Relaxed surfaces of B2MgO4 (I-4)

Miller indices refer to the conventional cell with roughly a = 4.2 Å, c = 6.5 Å. A slab's termination, or an adsorbate's site, needn't be the most stable one. Unless it was free, the lattice is the bulk crystal's, which may come from another functional.

A (110) slab (16 B, 8 Mg and 32 O atoms), relaxed in r2SCAN:
56
Lattice="6.037 0 0 0 6.3495 0 0 0 26.3939" pbc="T T F"
O 0.652 3.45 6.846
B 1.497 4.366 6.995
O 2.327 5.283 7.184
O 3.512 2.203 7.879
Mg 5.494 2.384 7.876
O 5.269 0.376 8.012
Mg 3.232 0.233 8.326
B 3.409 3.046 8.91
B 0.113 0.141 8.977
O 1.296 0.94 8.996
O 4.412 4.009 9.025
O 2.495 2.863 9.927
O 5.905 5.662 10.055
B 1.501 1.797 10.176
B 4.637 4.863 10.215
O 3.484 5.786 10.34
O 0.199 2.315 10.564
O 1.949 1.023 11.352
O 4.799 4.049 11.412
B 3.099 0.137 11.584
B 5.998 3.249 11.699
Mg 0.075 0.453 11.755
Mg 3.02 3.197 11.829
O 4.231 0.98 12.027
O 1.192 3.985 11.98
O 2.739 5.6 12.733
O 5.704 2.501 12.988
B 1.511 4.862 13.085
B 4.526 1.688 13.309
O 0.333 5.676 13.406
O 3.298 2.425 13.661
O 4.845 0.811 14.414
O 1.806 4.154 14.366
Mg 3.017 0.022 14.565
Mg 5.961 3.627 14.639
B 0.039 0.074 14.695
B 2.938 3.312 14.81
O 1.238 0.875 14.982
O 4.088 4.197 15.042
O 5.838 5.49 15.83
O 2.553 2.611 16.054
B 1.4 1.689 16.179
B 4.536 4.971 16.218
O 0.132 2.487 16.339
O 3.542 6.038 16.466
O 1.625 0.835 17.369
B 5.924 3.315 17.417
O 4.741 4.115 17.398
B 2.628 6.221 17.484
Mg 2.805 3.408 18.068
O 0.768 3.551 18.382
O 2.525 5.378 18.515
Mg 0.543 5.559 18.518
O 3.71 2.108 19.209
B 4.54 1.192 19.399
O 5.385 0.276 19.548

A (121) slab (12 B, 6 Mg and 24 O atoms), relaxed in r2SCAN with the first 16 atoms held:
42
Lattice="4.3807 0 0 1.859 7.2235 0 0 0 25.2476" pbc="T T F"
Mg 4.381 1.261 10.775
O 1.29 4.057 10.816
B 4.27 3.879 11.232
B 4.16 6.497 11.689
O 5.573 6.915 11.829
O 3.911 5.075 12.011
O 4.007 2.72 12.099
O 1.511 0.082 12.645
Mg 2.08 4.51 12.603
B 1.969 7.128 13.06
B 4.381 2.523 13.517
O 1.413 2.94 13.657
O 4.132 1.1 13.839
O 1.706 5.969 13.927
Mg 2.301 0.535 14.431
O 3.591 3.331 14.473
O 3.423 4.637 7.215
B 2.253 4.691 7.727
O 5.866 5.934 7.878
O 1.418 0.279 8.176
B 1.975 7.15 8.281
O 1.607 3.697 8.503
Mg 4.409 4.97 8.808
O 3.636 0.735 9.021
B 2.193 0.599 9.33
B 2.074 3.258 9.803
O 3.495 3.63 10.018
O 1.813 1.825 10.09
O 3.811 6.664 10.278
B 2.207 3.193 14.852
B 2.039 5.758 15.308
O 3.389 6.287 15.517
O 1.823 4.356 15.65
O 1.882 2.024 15.821
O 5.551 6.574 16.242
Mg 4.508 3.544 16.367
B 4.276 5.989 16.554
B 2.501 1.665 17.057
O 3.742 2.105 17.352
O 4.092 5.086 17.477
Mg 4.463 0.348 17.735
O 1.951 0.709 17.84
